Relaxed structures from a DFT study of the Σ39 (752)[-111] symmetric tilt grain boundary in CsCl-type RuAl

They can include metastable forms and reference structures, such as a clean host or a free molecule. Learned potentials proposed many of the starting structures, and made any amorphous part.

One form of the boundary (70 Al and 70 Ru atoms), relaxed in r2SCAN:
140
Lattice="5.1668 0 0 0 15.2105 0 0 0 24.1986" pbc="T T T"
Ru 1.585 13.386 -0.001
Al 4.152 13.384 -0.001
Ru 5.035 6.967 0.419
Al 2.458 6.964 0.458
Al 0.777 0.534 0.737
Ru 3.366 0.548 0.76
Al 4.096 9.317 0.846
Ru 1.516 9.318 1.013
Al 2.667 2.942 1.48
Ru 0.065 2.952 1.541
Al 0.746 11.67 1.719
Ru 3.36 11.64 1.805
Ru 1.597 5.146 2.183
Al 4.159 5.23 2.152
Al 2.386 13.943 2.275
Ru 5.009 13.959 2.36
Al 0.855 7.523 2.699
Ru 3.425 7.693 2.815
Al 4.269 1.277 3.023
Ru 1.708 1.317 3.12
Al 2.138 9.977 3.242
Ru 4.728 9.752 3.293
Ru 3.459 3.437 4.381
Al 2.511 5.911 4.371
Ru 5.067 5.932 4.422
Al 4.399 12.198 4.445
Al 0.942 14.616 4.428
Ru 3.494 14.596 4.418
Ru 1.816 12.243 4.473
Al 0.89 3.546 4.571
Ru 0.242 10.004 5.508
Ru 1.87 1.312 5.715
Al 2.818 10.016 5.665
Al 4.433 1.285 5.792
Ru 3.688 7.667 5.919
Al 1.096 7.644 6.082
Ru 5.141 14.024 6.525
Ru 1.806 5.233 6.614
Al 2.53 14.023 6.596
Al 4.383 5.269 6.741
Al 1.076 11.759 7.133
Ru 3.655 11.764 7.114
Ru 0.192 2.98 7.292
Al 2.79 2.995 7.346
Ru 1.851 9.386 7.831
Al 4.428 9.36 7.834
Al 0.957 0.611 8.117
Ru 3.548 0.62 8.102
Al 2.754 7.026 8.302
Ru 0.157 7.043 8.391
Ru 1.807 13.468 8.879
Al 4.381 13.482 8.912
Al 0.994 4.722 9.06
Ru 3.57 4.711 9.071
Ru 0.129 11.144 9.486
Al 2.724 11.151 9.498
Ru 1.858 2.386 9.722
Al 4.452 2.381 9.707
Al 0.95 8.798 10.157
Ru 3.544 8.78 10.152
Ru 0.116 0.04 10.488
Al 2.695 0.043 10.489
Ru 1.929 6.494 10.714
Al 4.507 6.478 10.75
Al 0.919 12.878 11.243
Ru 3.519 12.892 11.241
Ru 0.12 4.121 11.419
Al 2.695 4.126 11.463
Al 4.395 10.539 11.824
Ru 1.813 10.547 11.868
Al 1.015 1.827 12.099
Ru 3.581 1.824 12.098
Ru 0.132 8.244 12.518
Al 2.709 8.246 12.558
Al 4.39 14.677 12.836
Al 1.071 5.894 12.945
Ru 1.801 14.663 12.859
Ru 3.651 5.892 13.112
Al 2.5 12.269 13.579
Ru 5.102 12.259 13.64
Al 4.421 3.541 13.818
Ru 1.807 3.57 13.904
Al 1.008 9.98 14.252
Ru 3.57 10.064 14.283
Al 2.781 1.268 14.374
Ru 0.157 1.251 14.459
Al 4.312 7.687 14.798
Ru 1.742 7.517 14.914
Al 0.898 13.934 15.123
Ru 3.459 13.894 15.219
Al 3.028 5.234 15.341
Ru 0.438 5.459 15.392
Ru 1.673 0.615 16.517
Al 4.225 0.595 16.528
Al 0.767 3.013 16.545
Ru 0.1 9.278 16.521
Al 2.655 9.3 16.47
Ru 1.708 11.773 16.48
Ru 3.351 2.967 16.572
Al 4.277 11.664 16.67
Ru 4.925 5.207 17.608
Al 2.349 5.195 17.764
Ru 3.297 13.899 17.814
Al 0.734 13.925 17.891
Ru 1.479 7.544 18.019
Al 4.071 7.567 18.181
Ru 0.026 1.186 18.625
Al 2.637 1.187 18.696
Ru 3.361 9.977 18.714
Al 0.783 9.941 18.84
Ru 1.512 3.447 19.214
Al 4.091 3.452 19.232
Al 2.377 12.215 19.445
Ru 4.975 12.231 19.392
Ru 3.315 5.825 19.931
Al 0.739 5.851 19.933
Ru 1.619 14.591 20.201
Al 4.21 14.599 20.216
Al 2.413 8.184 20.401
Ru 5.01 8.168 20.49
Al 0.785 1.729 21.011
Ru 3.36 1.742 20.979
Ru 1.596 10.5 21.17
Al 4.172 10.489 21.16
Al 2.443 4.059 21.597
Ru 5.038 4.067 21.586
Al 0.715 12.83 21.807
Ru 3.309 12.824 21.822
Ru 1.623 6.43 22.251
Al 4.217 6.412 22.256
Al 2.472 15.168 22.588
Ru 5.051 15.17 22.588
Al 0.659 8.732 22.849
Ru 3.238 8.717 22.814
Ru 1.647 2.318 23.34
Al 4.248 2.332 23.342
Ru 5.047 11.09 23.518
Al 2.472 11.084 23.562
Al 0.772 4.671 23.923
Ru 3.354 4.663 23.967

One form of the boundary (74 Al and 74 Ru atoms), relaxed in r2SCAN:
148
Lattice="5.1668 0 0 0 15.2105 0 0 0 25.5839" pbc="T T T"
Ru 2.003 5.835 0.027
Al 4.597 5.871 0.013
Al 2.719 14.568 0.226
Ru 0.153 14.566 0.28
Ru 3.657 8.146 0.691
Al 1.079 8.115 0.773
Al 4.496 1.676 1.041
Ru 1.902 1.747 1.274
Ru 0.189 10.474 1.285
Al 2.772 10.45 1.289
Al 1.243 4.166 1.602
Ru 3.843 4.108 1.828
Ru 1.976 12.81 2.006
Al 4.543 12.81 1.974
Al 2.744 6.4 2.367
Ru 0.153 6.299 2.504
Al 0.809 14.965 2.576
Ru 3.44 15.084 2.571
Al 4.572 8.753 2.994
Ru 1.999 8.767 3.168
Al 1.109 11.092 3.489
Ru 3.182 2.693 3.571
Ru 3.703 11.107 3.639
Al 0.599 2.802 3.694
Al 4.406 0.601 4.608
Ru 1.779 0.687 4.56
Ru 0.059 13.406 4.646
Al 2.633 13.443 4.645
Ru 3.288 7.121 4.704
Al 0.708 7.125 4.789
Ru 1.669 4.745 5.107
Al 4.236 4.762 5.121
Ru 2.936 11.01 5.842
Al 0.343 11.19 5.888
Ru 5.014 2.454 6.021
Al 2.444 2.503 6.124
Ru 1.63 8.925 6.327
Al 4.21 8.76 6.427
Ru 3.248 15.187 6.704
Al 0.657 15.196 6.772
Al 2.407 6.481 7.025
Ru 5.013 6.451 7.014
Ru 1.587 12.873 7.297
Al 4.146 12.924 7.407
Al 0.77 4.168 7.645
Ru 3.335 4.189 7.676
Ru 4.884 10.558 8.113
Al 2.302 10.558 8.283
Ru 1.557 1.793 8.377
Al 4.139 1.782 8.363
Al 0.656 8.231 8.736
Ru 3.233 8.216 8.747
Al 2.391 14.636 9.08
Ru 4.985 14.644 9.099
Ru 1.542 5.897 9.382
Al 4.131 5.899 9.397
Al 0.673 12.324 9.761
Ru 3.257 12.334 9.811
Al 2.422 3.563 10.044
Ru 4.998 3.557 10.035
Ru 1.463 9.978 10.513
Al 4.058 9.981 10.487
Al 0.711 1.22 10.725
Ru 3.291 1.213 10.716
Al 2.339 7.64 11.1
Ru 4.92 7.627 11.119
Ru 1.543 14.066 11.463
Al 4.109 14.066 11.502
Al 0.691 5.313 11.734
Ru 3.27 5.331 11.762
Al 2.378 11.757 12.18
Ru 4.967 11.751 12.194
Ru 1.544 2.983 12.41
Al 4.12 2.972 12.411
Al 0.57 9.339 12.805
Ru 3.164 9.376 12.819
Al 2.448 0.642 13.018
Ru 5.014 0.644 13.072
Ru 1.509 7.065 13.483
Al 4.088 7.096 13.565
Al 0.671 13.535 13.833
Ru 4.978 4.737 14.077
Al 2.395 4.76 14.081
Ru 3.265 13.464 14.066
Al 3.924 11.045 14.394
Ru 1.324 11.103 14.62
Al 0.624 2.4 14.766
Ru 3.191 2.401 14.798
Al 2.423 8.81 15.159
Ru 5.014 8.911 15.296
Ru 1.727 0.126 15.363
Al 4.358 0.246 15.368
Al 0.595 6.458 15.786
Ru 3.168 6.444 15.96
Al 4.058 4.118 16.281
Ru 1.464 4.103 16.431
Ru 1.985 12.518 16.363
Al 4.568 12.409 16.486
Al 2.534 1.767 17.437
Ru 5.108 1.805 17.438
Ru 3.388 14.523 17.352
Al 0.761 14.609 17.4
Ru 1.879 8.09 17.495
Al 4.459 8.085 17.581
Al 0.93 10.449 17.913
Ru 3.498 10.465 17.899
Ru 2.231 4.201 18.634
Al 4.824 4.021 18.68
Ru 0.152 12.757 18.813
Al 2.723 12.707 18.916
Ru 3.537 6.286 19.119
Al 0.957 6.45 19.219
Ru 1.919 0.023 19.496
Al 4.51 0.015 19.564
Al 2.759 8.729 19.817
Ru 0.154 8.759 19.806
Ru 3.58 2.338 20.088
Al 1.021 2.287 20.199
Al 4.397 11.042 20.437
Ru 1.832 11.021 20.468
Ru 0.282 4.653 20.905
Al 2.864 4.653 21.075
Al 1.027 13.428 21.155
Ru 3.61 13.417 21.168
Ru 1.934 6.995 21.539
Al 4.511 6.98 21.528
Ru 0.182 0.566 21.891
Al 2.775 0.574 21.872
Al 1.036 9.312 22.189
Ru 3.625 9.313 22.174
Ru 1.91 2.877 22.603
Al 4.494 2.886 22.553
Al 2.745 11.647 22.836
Ru 0.169 11.653 22.827
Al 1.109 5.229 23.279
Ru 3.704 5.232 23.305
Ru 1.876 13.998 23.508
Al 4.455 13.991 23.517
Ru 0.246 7.584 23.911
Al 2.828 7.571 23.892
Al 1.058 1.145 24.294
Ru 3.624 1.144 24.255
Al 4.476 9.897 24.526
Ru 1.897 9.88 24.554
Ru 0.2 3.46 24.986
Al 2.789 3.453 24.972
Al 1.047 12.238 25.203
Ru 3.622 12.227 25.202

One form of the boundary (74 Al and 74 Ru atoms), relaxed in r2SCAN:
148
Lattice="5.1668 0 0 0 15.2105 0 0 0 25.6394" pbc="T T T"
Ru 2.863 13.273 0.007
Ru 1.098 6.792 0.29
Al 3.674 6.779 0.284
Al 1.994 0.369 0.704
Ru 4.568 0.364 0.688
Al 0.317 9.212 1.046
Ru 2.876 9.18 1.027
Ru 1.1 2.678 1.317
Al 3.688 2.693 1.333
Ru 4.629 11.556 1.719
Al 2.06 11.554 1.756
Al 0.269 5.02 2.033
Ru 2.846 5.032 1.984
Ru 1.115 13.84 2.404
Al 3.691 13.819 2.419
Al 1.96 7.352 2.579
Ru 4.558 7.386 2.586
Al 0.316 0.972 3.099
Ru 2.898 0.964 3.127
Al 3.8 9.846 3.284
Ru 1.208 9.815 3.411
Al 1.896 3.248 3.586
Ru 4.486 3.247 3.719
Al 0.321 12.095 4.149
Al 3.767 5.642 4.29
Ru 2.931 12.079 4.347
Ru 1.202 5.65 4.442
Al 2.03 14.449 4.638
Al 0.354 7.993 4.718
Ru 2.942 8.021 4.837
Ru 4.623 14.448 4.808
Ru 1.028 1.469 5.833
Al 3.609 1.507 5.763
Ru 4.269 10.22 5.824
Ru 2.502 3.868 5.881
Al 5.11 3.866 5.938
Al 1.654 10.253 5.923
Ru 2.032 7.636 6.936
Al 4.617 7.853 7.006
Ru 3.772 14.137 7.002
Al 1.18 14.337 7.068
Ru 0.744 5.58 7.483
Ru 2.449 12.003 7.536
Al 3.343 5.441 7.594
Al 5.012 11.886 7.702
Al 1.498 3.091 8.102
Ru 4.105 3.059 8.054
Ru 0.668 9.577 8.336
Al 3.215 9.651 8.388
Ru 2.41 0.766 8.566
Al 4.965 0.787 8.701
Ru 3.974 7.24 9.207
Al 1.396 7.219 9.357
Ru 0.567 13.672 9.352
Al 3.142 13.661 9.5
Ru 2.322 4.837 9.831
Al 4.909 4.848 9.813
Al 1.476 11.351 10.036
Ru 4.055 11.343 10.058
Ru 0.617 2.513 10.434
Al 3.191 2.495 10.429
Ru 2.349 9.031 10.785
Al 4.942 9.039 10.759
Al 1.475 0.204 11.059
Ru 4.051 0.203 11.105
Al 3.123 6.61 11.526
Ru 0.533 6.621 11.55
Ru 2.298 13.095 11.793
Al 4.898 13.102 11.763
Al 1.429 4.268 12.177
Ru 4.016 4.252 12.171
Ru 0.597 10.774 12.453
Al 3.191 10.777 12.453
Ru 2.304 1.937 12.826
Al 4.887 1.93 12.808
Al 1.493 8.432 13.104
Ru 4.068 8.418 13.11
Ru 0.599 14.846 13.507
Al 3.173 14.842 13.524
Ru 2.291 6.03 13.847
Al 4.85 5.998 13.866
Ru 4.067 12.533 14.137
Al 1.479 12.517 14.153
Ru 0.537 3.654 14.539
Al 3.107 3.656 14.576
Ru 2.321 10.178 14.804
Al 4.897 10.19 14.853
Al 1.476 1.391 15.239
Ru 4.051 1.371 15.224
Ru 0.609 7.825 15.406
Al 3.207 7.858 15.399
Ru 2.269 14.246 15.947
Al 4.85 14.238 15.919
Al 1.367 5.365 16.103
Ru 3.959 5.395 16.231
Al 3.271 11.963 16.406
Ru 0.681 11.964 16.539
Al 4.846 3.115 16.969
Al 1.399 9.568 17.11
Ru 2.235 3.131 17.167
Ru 3.965 9.561 17.262
Al 3.137 0.762 17.458
Al 4.812 7.217 17.538
Ru 0.543 0.763 17.628
Ru 2.225 7.19 17.657
Ru 0.898 4.991 18.644
Al 1.558 13.703 18.583
Al 3.513 4.958 18.743
Ru 2.665 11.342 18.7
Ru 4.139 13.742 18.652
Al 0.056 11.345 18.757
Ru 1.395 1.074 19.822
Al 0.55 7.358 19.826
Ru 3.135 7.575 19.755
Al 3.987 0.874 19.888
Ru 4.423 9.631 20.303
Ru 2.718 3.208 20.355
Al 1.824 9.77 20.414
Al 0.155 3.325 20.521
Al 3.669 12.12 20.921
Ru 1.061 12.152 20.873
Al 1.952 5.559 21.207
Ru 4.499 5.634 21.156
Ru 2.756 14.445 21.385
Al 0.201 14.423 21.521
Ru 1.193 7.971 22.027
Ru 4.6 1.539 22.171
Al 3.771 7.992 22.176
Al 2.025 1.55 22.32
Al 0.257 10.362 22.633
Ru 2.844 10.374 22.651
Ru 1.112 3.867 22.878
Al 3.691 3.859 22.856
Al 1.976 12.715 23.249
Ru 4.549 12.697 23.254
Al 0.224 6.172 23.579
Ru 2.818 6.18 23.605
Ru 1.116 15.007 23.925
Al 3.691 15.006 23.879
Al 2.044 8.601 24.346
Ru 4.634 8.589 24.37
Al 0.269 2.109 24.583
Ru 2.869 2.116 24.613
Al 3.738 10.942 24.997
Ru 1.151 10.959 24.991
Al 1.976 4.434 25.273
Ru 4.57 4.436 25.273
Al 0.28 13.281 25.628

The cleaved cell (70 Al and 70 Ru atoms, net moment 7.7 μB), relaxed in r2SCAN:
140
Lattice="5.1668 0 0 0 15.2105 0 0 0 37.1986" pbc="T T F"
Al 0.804 14.612 6.915
Ru 3.41 14.581 6.985
Al 2.537 5.849 7.221
Ru 5.14 5.827 7.302
Ru 1.906 12.37 7.523
Al 4.493 12.275 7.578
Ru 3.626 3.605 7.811
Al 1.058 3.491 7.857
Ru 0.13 9.985 8.17
Al 2.713 10.005 8.184
Ru 1.951 1.164 8.374
Al 4.507 1.247 8.495
Ru 3.684 7.632 8.672
Al 1.085 7.68 8.836
Ru 0.076 14.079 9.23
Al 2.658 14.036 9.31
Ru 1.817 5.301 9.525
Al 4.396 5.274 9.608
Al 0.986 11.734 9.866
Ru 3.57 11.729 9.903
Ru 0.154 2.954 10.174
Al 2.734 2.958 10.161
Ru 1.865 9.413 10.522
Al 4.441 9.394 10.522
Al 1.012 0.626 10.832
Ru 3.585 0.623 10.857
Al 2.755 7.085 11.115
Ru 0.156 7.07 11.171
Ru 1.806 13.473 11.595
Al 4.391 13.482 11.595
Al 0.977 4.721 11.878
Ru 3.552 4.719 11.891
Ru 0.111 11.151 12.236
Al 2.694 11.15 12.255
Ru 1.856 2.379 12.522
Al 4.442 2.378 12.522
Al 0.973 8.823 12.885
Ru 3.557 8.812 12.888
Ru 0.114 0.039 13.217
Al 2.695 0.034 13.232
Ru 1.909 6.507 13.494
Al 4.49 6.5 13.53
Al 0.926 12.892 13.979
Ru 3.525 12.899 13.961
Ru 0.115 4.124 14.215
Al 2.69 4.131 14.263
Ru 1.801 10.558 14.621
Al 4.383 10.552 14.591
Al 1.004 1.815 14.878
Ru 3.575 1.813 14.881
Ru 0.133 8.261 15.269
Al 2.713 8.255 15.306
Ru 1.807 14.662 15.605
Al 4.398 14.669 15.583
Al 1.067 5.908 15.723
Ru 3.65 5.903 15.89
Al 2.525 12.277 16.314
Ru 5.125 12.269 16.385
Al 4.415 3.539 16.602
Ru 1.805 3.572 16.689
Al 0.995 9.994 17.012
Ru 3.555 10.065 17.044
Al 2.773 1.258 17.148
Ru 0.155 1.244 17.234
Al 4.318 7.704 17.556
Ru 1.745 7.528 17.683
Al 0.898 13.936 17.874
Ru 3.453 13.895 17.976
Al 3.032 5.241 18.115
Ru 0.442 5.473 18.168
Al 2.663 9.306 19.239
Ru 1.714 11.775 19.221
Ru 1.665 0.605 19.288
Al 4.215 0.583 19.297
Al 0.768 3.011 19.303
Ru 3.353 2.959 19.336
Ru 0.107 9.293 19.288
Al 4.285 11.671 19.372
Ru 4.911 5.204 20.373
Al 2.334 5.196 20.525
Ru 3.294 13.878 20.573
Al 0.728 13.908 20.65
Ru 1.48 7.553 20.78
Al 4.074 7.58 20.948
Ru 0.023 1.183 21.386
Al 2.636 1.183 21.46
Ru 3.361 9.992 21.485
Al 0.787 9.944 21.615
Ru 1.503 3.444 21.969
Al 4.083 3.447 22.005
Al 2.373 12.222 22.238
Ru 4.967 12.227 22.17
Al 0.729 5.849 22.689
Ru 3.306 5.836 22.682
Ru 1.601 14.587 22.955
Al 4.19 14.591 22.978
Al 2.419 8.201 23.181
Ru 5.012 8.173 23.259
Ru 3.341 1.741 23.744
Al 0.766 1.732 23.765
Al 4.171 10.497 23.943
Ru 1.59 10.512 23.952
Al 2.436 4.07 24.347
Ru 5.03 4.07 24.357
Al 0.723 12.837 24.599
Ru 3.316 12.823 24.622
Ru 1.608 6.432 24.998
Al 4.199 6.415 25.007
Al 2.448 15.152 25.327
Ru 5.028 15.164 25.34
Al 0.694 8.749 25.615
Ru 3.274 8.736 25.603
Ru 1.638 2.317 26.081
Al 4.237 2.336 26.106
Al 2.49 11.092 26.35
Ru 5.063 11.093 26.318
Al 0.752 4.655 26.702
Ru 3.339 4.665 26.713
Ru 1.615 13.402 26.994
Al 4.187 13.407 27.014
Ru 5.052 6.992 27.332
Al 2.471 6.993 27.36
Al 0.705 0.504 27.622
Ru 3.293 0.546 27.678
Al 4.136 9.304 27.885
Ru 1.554 9.337 27.972
Al 2.58 2.929 28.411
Ru 0.009 2.879 28.552
Al 0.809 11.705 28.684
Ru 3.419 11.633 28.817
Al 4.189 5.263 29.046
Ru 1.606 5.237 29.054
Al 2.496 13.953 29.323
Ru 5.071 14.036 29.38
Al 0.814 7.537 29.646
Ru 3.388 7.639 29.69
Ru 1.452 1.076 29.917
Al 4.02 1.072 29.988
Ru 4.888 9.845 30.21
Al 2.278 9.878 30.284

The cleaved cell (70 Al and 70 Ru atoms, net moment 3.2 μB), relaxed in r2SCAN:
140
Lattice="5.1668 0 0 0 15.2105 0 0 0 37.1986" pbc="T T F"
Ru 0.078 5.791 6.426
Al 2.642 5.864 6.433
Al 1.107 3.504 7.048
Ru 3.675 3.588 7.014
Al 2.531 9.951 7.392
Ru 5.143 9.969 7.472
Ru 1.881 1.183 7.668
Al 4.458 1.224 7.686
Ru 3.645 7.686 7.89
Al 1.043 7.621 8.011
Ru 0.108 14.098 8.354
Al 2.697 14.072 8.373
Ru 1.852 5.294 8.716
Al 4.429 5.311 8.746
Ru 3.666 11.731 8.878
Al 1.066 11.782 9.025
Al 2.743 2.951 9.34
Ru 0.154 2.966 9.362
Ru 1.811 9.407 9.697
Al 4.386 9.378 9.768
Al 1.008 0.622 10.023
Ru 3.593 0.617 10.035
Al 2.752 7.086 10.298
Ru 0.156 7.068 10.363
Ru 1.853 13.494 10.716
Al 4.426 13.49 10.713
Al 0.992 4.72 11.054
Ru 3.573 4.721 11.053
Al 2.723 11.168 11.348
Ru 0.131 11.171 11.373
Ru 1.871 2.378 11.694
Al 4.453 2.374 11.688
Al 0.963 8.833 12.066
Ru 3.543 8.819 12.071
Ru 0.125 0.036 12.385
Al 2.707 0.032 12.393
Ru 1.907 6.511 12.667
Al 4.485 6.503 12.71
Al 0.947 12.902 13.104
Ru 3.541 12.903 13.084
Ru 0.123 4.123 13.384
Al 2.698 4.14 13.43
Al 4.389 10.565 13.73
Ru 1.803 10.575 13.759
Al 1.017 1.818 14.045
Ru 3.589 1.815 14.041
Ru 0.127 8.271 14.441
Al 2.708 8.271 14.48
Al 4.394 14.659 14.741
Ru 1.807 14.661 14.762
Al 1.068 5.912 14.892
Ru 3.651 5.907 15.062
Al 2.527 12.288 15.447
Ru 5.122 12.268 15.527
Al 4.422 3.54 15.772
Ru 1.813 3.572 15.854
Al 1.015 10.003 16.165
Ru 3.571 10.091 16.207
Al 2.778 1.254 16.304
Ru 0.158 1.237 16.388
Al 4.315 7.711 16.719
Ru 1.745 7.535 16.851
Al 0.905 13.927 17.031
Ru 3.46 13.884 17.14
Al 3.036 5.243 17.286
Ru 0.448 5.479 17.335
Ru 1.668 0.608 18.444
Ru 0.107 9.291 18.445
Al 2.665 9.309 18.399
Ru 1.704 11.774 18.418
Al 4.219 0.586 18.452
Al 0.77 3.014 18.458
Ru 3.354 2.959 18.503
Al 4.272 11.668 18.605
Ru 4.914 5.203 19.535
Al 2.339 5.197 19.697
Ru 3.298 13.896 19.737
Al 0.733 13.921 19.812
Ru 1.492 7.554 19.95
Al 4.087 7.574 20.118
Ru 0.028 1.189 20.545
Al 2.64 1.186 20.62
Ru 3.364 9.974 20.646
Al 0.784 9.938 20.766
Ru 1.504 3.444 21.136
Al 4.083 3.45 21.166
Ru 4.983 12.231 21.317
Al 2.384 12.218 21.371
Al 0.732 5.853 21.848
Ru 3.31 5.833 21.858
Ru 1.612 14.592 22.121
Al 4.206 14.605 22.144
Al 2.432 8.194 22.357
Ru 5.025 8.171 22.433
Al 0.769 1.732 22.937
Ru 3.342 1.745 22.905
Ru 1.602 10.503 23.089
Al 4.18 10.493 23.086
Al 2.434 4.066 23.518
Ru 5.026 4.075 23.513
Al 0.716 12.832 23.734
Ru 3.312 12.826 23.748
Ru 1.61 6.435 24.158
Al 4.2 6.414 24.189
Al 2.461 15.167 24.499
Ru 5.045 15.178 24.52
Al 0.719 8.749 24.795
Ru 3.303 8.74 24.788
Ru 1.637 2.327 25.265
Al 4.237 2.345 25.271
Al 2.469 11.077 25.453
Ru 5.051 11.076 25.458
Al 0.73 4.672 25.843
Ru 3.312 4.657 25.889
Ru 1.583 13.395 26.118
Al 4.162 13.401 26.118
Al 2.47 7.002 26.514
Ru 5.051 7.001 26.513
Al 0.756 0.539 26.866
Ru 3.34 0.55 26.855
Ru 1.606 9.331 27.149
Al 4.189 9.323 27.151
Al 2.576 2.892 27.633
Ru 0.012 2.94 27.694
Al 0.75 11.645 27.824
Ru 3.335 11.649 27.802
Ru 1.57 5.243 28.203
Al 4.155 5.271 28.206
Al 2.441 13.958 28.408
Ru 5.026 13.964 28.461
Al 0.746 7.58 28.842
Ru 3.321 7.597 28.858
Ru 1.634 1.046 29.241
Al 4.23 1.098 29.169
Al 2.478 9.932 29.498
Ru 5.074 9.894 29.512
Al 4.244 12.192 30.131
Ru 1.655 12.278 30.175
Ru 3.188 14.507 30.725
Al 0.585 14.52 30.773
